Relaxed structures: Cmcm BaPdS2(110) on I-42d CuGaSe2(101)

2 cells of BaPdS2(110) on 2 of CuGaSe2(101), with [001] along [010]; the film is strained by −0.2% and −2.1% in the plane and +0.9% along its normal. The learned potential PET-MAD placed the film on the substrate, for up to three pairs of terminations. DFT then relaxed up to 6 Å on each side of the interface, with the rest of the substrate held and the rest of the film rigid, and the same atoms of each slab alone.

The strained slab of Cmcm BaPdS2(110) alone (16 Ba, 16 Pd and 32 S atoms), relaxed in r2SCAN+rVV10:
64
Lattice="5.5943 0 0 0 12.3769 0 0 0 34.56" pbc="T T F"
S 2.557 3.116 6.714
S 2.559 9.305 6.713
Ba 2.558 6.169 6.92
Ba 2.56 12.357 6.92
S 5.355 5 7.731
S 5.357 11.189 7.731
Pd 1.153 3.256 8.585
Pd 3.963 3.255 8.585
Pd 1.155 9.445 8.585
Pd 3.964 9.444 8.584
S 2.558 1.567 9.482
S 2.559 7.755 9.482
S 5.355 3.324 10.521
S 5.356 9.512 10.52
Ba 5.356 0.201 10.657
Ba 5.355 6.389 10.658
Ba 2.56 2.866 12.369
Ba 2.56 9.054 12.369
S 2.559 5.941 12.49
S 2.559 12.129 12.49
S 5.356 1.53 13.596
S 5.356 7.718 13.596
Pd 1.159 5.962 14.397
Pd 3.958 5.96 14.399
Pd 3.958 12.149 14.399
Pd 1.159 12.151 14.397
S 2.557 4.209 15.201
S 2.557 10.397 15.201
S 5.357 5.984 16.307
S 5.357 12.172 16.307
Ba 5.357 2.869 16.429
Ba 5.357 9.058 16.429
Ba 2.56 5.495 18.14
Ba 2.56 11.683 18.14
S 2.559 2.381 18.261
S 2.559 8.57 18.261
S 5.356 4.159 19.367
S 5.356 10.347 19.367
Pd 1.159 2.403 20.168
Pd 3.958 2.401 20.169
Pd 1.159 8.591 20.168
Pd 3.958 8.589 20.169
S 2.557 0.649 20.972
S 2.557 6.838 20.972
S 5.357 2.425 22.077
S 5.357 8.613 22.077
Ba 5.357 5.498 22.199
Ba 5.357 11.687 22.199
Ba 2.562 1.986 23.89
Ba 2.562 8.174 23.89
S 2.559 5.052 24.025
S 2.559 11.241 24.025
S 5.356 0.641 25.088
S 5.356 6.83 25.088
Pd 1.166 5.127 25.969
Pd 3.952 5.128 25.97
Pd 1.166 11.315 25.969
Pd 3.952 11.316 25.97
S 2.558 3.376 26.816
S 2.558 9.564 26.816
Ba 5.356 2.22 27.664
Ba 5.356 8.408 27.664
S 5.355 5.274 27.856
S 5.355 11.463 27.856

The interface (16 Ba, 20 Cu, 20 Ga, 16 Pd, 32 S and 40 Se atoms), relaxed in r2SCAN+rVV10:
144
Lattice="5.5943 0 0 0 12.3769 0 0 0 60.48" pbc="T T F"
Se 3.815 1.667 6.666
Se 1.018 7.855 6.666
Cu 5.514 0.382 7.356
Cu 2.717 6.571 7.356
Cu 5.272 2.949 7.951
Cu 2.475 9.137 7.951
Se 4.3 5.226 8.248
Se 1.503 11.415 8.248
Ga 2.882 1.01 8.757
Ga 0.085 7.199 8.757
Se 1.42 2.841 9.502
Se 4.217 9.029 9.502
Ga 2.802 4.752 10.099
Ga 0.004 10.941 10.099
Se 4.192 0.419 10.737
Se 1.395 6.607 10.737
Cu 5.589 2.265 11.341
Cu 2.792 8.454 11.341
Se 4.217 4.126 11.964
Se 1.42 10.314 11.964
Cu 0 5.989 12.588
Cu 2.797 12.177 12.588
Se 1.399 1.654 13.192
Se 4.196 7.842 13.192
Ga 2.797 3.527 13.836
Ga 0 9.715 13.836
Se 1.377 5.39 14.459
Se 4.174 11.579 14.459
Ga 0 1.065 15.083
Ga 2.797 7.253 15.083
Se 4.196 2.938 15.726
Se 1.399 9.126 15.726
Cu 0 4.791 16.331
Cu 2.797 10.98 16.331
Se 1.42 0.466 16.954
Se 4.217 6.654 16.954
Cu 2.797 2.329 17.578
Cu 0 8.518 17.578
Se 1.399 4.183 18.183
Se 4.196 10.371 18.183
Ga 2.797 6.055 18.826
Ga 0 12.244 18.826
Se 4.174 1.73 19.45
Se 1.377 7.919 19.45
Ga 0 3.593 20.073
Ga 2.797 9.782 20.073
Se 4.196 5.466 20.716
Se 1.399 11.655 20.716
Cu 2.797 1.131 21.321
Cu 0 7.32 21.321
Se 1.42 2.994 21.945
Se 4.217 9.183 21.945
Cu 2.797 4.858 22.568
Cu 0 11.046 22.568
Se 4.196 0.523 23.173
Se 1.399 6.711 23.173
Ga 0 2.396 23.816
Ga 2.797 8.584 23.816
Se 4.174 4.259 24.44
Se 1.377 10.447 24.44
Ga 0 6.122 25.064
Ga 2.797 12.31 25.064
Se 1.377 1.785 25.741
Se 4.224 8.003 25.694
Cu 2.832 3.599 26.341
Cu 0.019 9.867 26.343
Se 1.412 5.479 26.909
Se 4.257 11.771 26.892
Cu 2.858 7.273 27.519
Cu 0.07 1.221 27.722
Se 1.582 9.23 28.049
Se 4.128 3.015 28.28
Ga 5.561 4.903 28.759
Ga 2.823 11.263 28.767
Ga 5.327 8.74 29.404
Se 4.121 6.74 29.479
Se 1.409 0.601 29.655
Ga 2.649 2.606 30.235
Se 4.556 10.702 30.323
Se 1.116 4.369 30.726
S 3.308 2.661 32.513
Ba 3.254 5.846 32.747
S 3.076 8.834 32.816
Ba 3.08 11.91 32.863
S 0.39 0.735 33.665
S 0.374 7.029 33.735
Pd 1.824 2.5 34.412
Pd 4.645 2.466 34.478
Pd 4.543 8.721 34.626
Pd 1.736 8.696 34.676
S 3.224 4.16 35.351
S 3.155 10.439 35.507
S 0.467 2.471 36.331
Ba 0.393 5.617 36.585
S 0.308 8.641 36.602
Ba 0.362 11.742 36.603
Ba 3.167 2.94 38.328
Ba 3.167 9.128 38.328
S 3.167 6.053 38.449
S 3.167 12.241 38.449
S 0.369 4.276 39.555
S 0.369 10.464 39.555
Pd 1.767 6.032 40.356
Pd 4.566 6.034 40.358
Pd 1.767 12.22 40.356
Pd 4.566 12.222 40.358
S 3.165 1.597 41.16
S 3.165 7.785 41.16
S 0.37 6.01 42.266
S 0.37 12.198 42.266
Ba 0.37 2.936 42.388
Ba 0.37 9.125 42.388
Ba 3.167 0.311 44.099
Ba 3.167 6.499 44.099
S 3.167 3.424 44.22
S 3.167 9.612 44.22
S 0.369 1.647 45.326
S 0.369 7.835 45.326
Pd 1.767 3.403 46.127
Pd 4.566 3.405 46.129
Pd 1.767 9.591 46.127
Pd 4.566 9.593 46.129
S 3.165 5.156 46.931
S 3.165 11.344 46.931
S 0.37 3.381 48.036
S 0.37 9.569 48.036
Ba 0.37 0.307 48.158
Ba 0.37 6.496 48.158
Ba 3.17 3.82 49.849
Ba 3.17 10.008 49.849
S 3.167 0.753 49.985
S 3.167 6.942 49.985
S 0.37 5.164 51.047
S 0.37 11.353 51.047
Pd 1.774 0.679 51.928
Pd 4.56 0.677 51.929
Pd 1.774 6.867 51.928
Pd 4.56 6.866 51.929
S 3.166 2.429 52.775
S 3.166 8.618 52.775
Ba 0.37 3.586 53.623
Ba 0.37 9.774 53.623
S 0.369 0.531 53.815
S 0.369 6.719 53.815
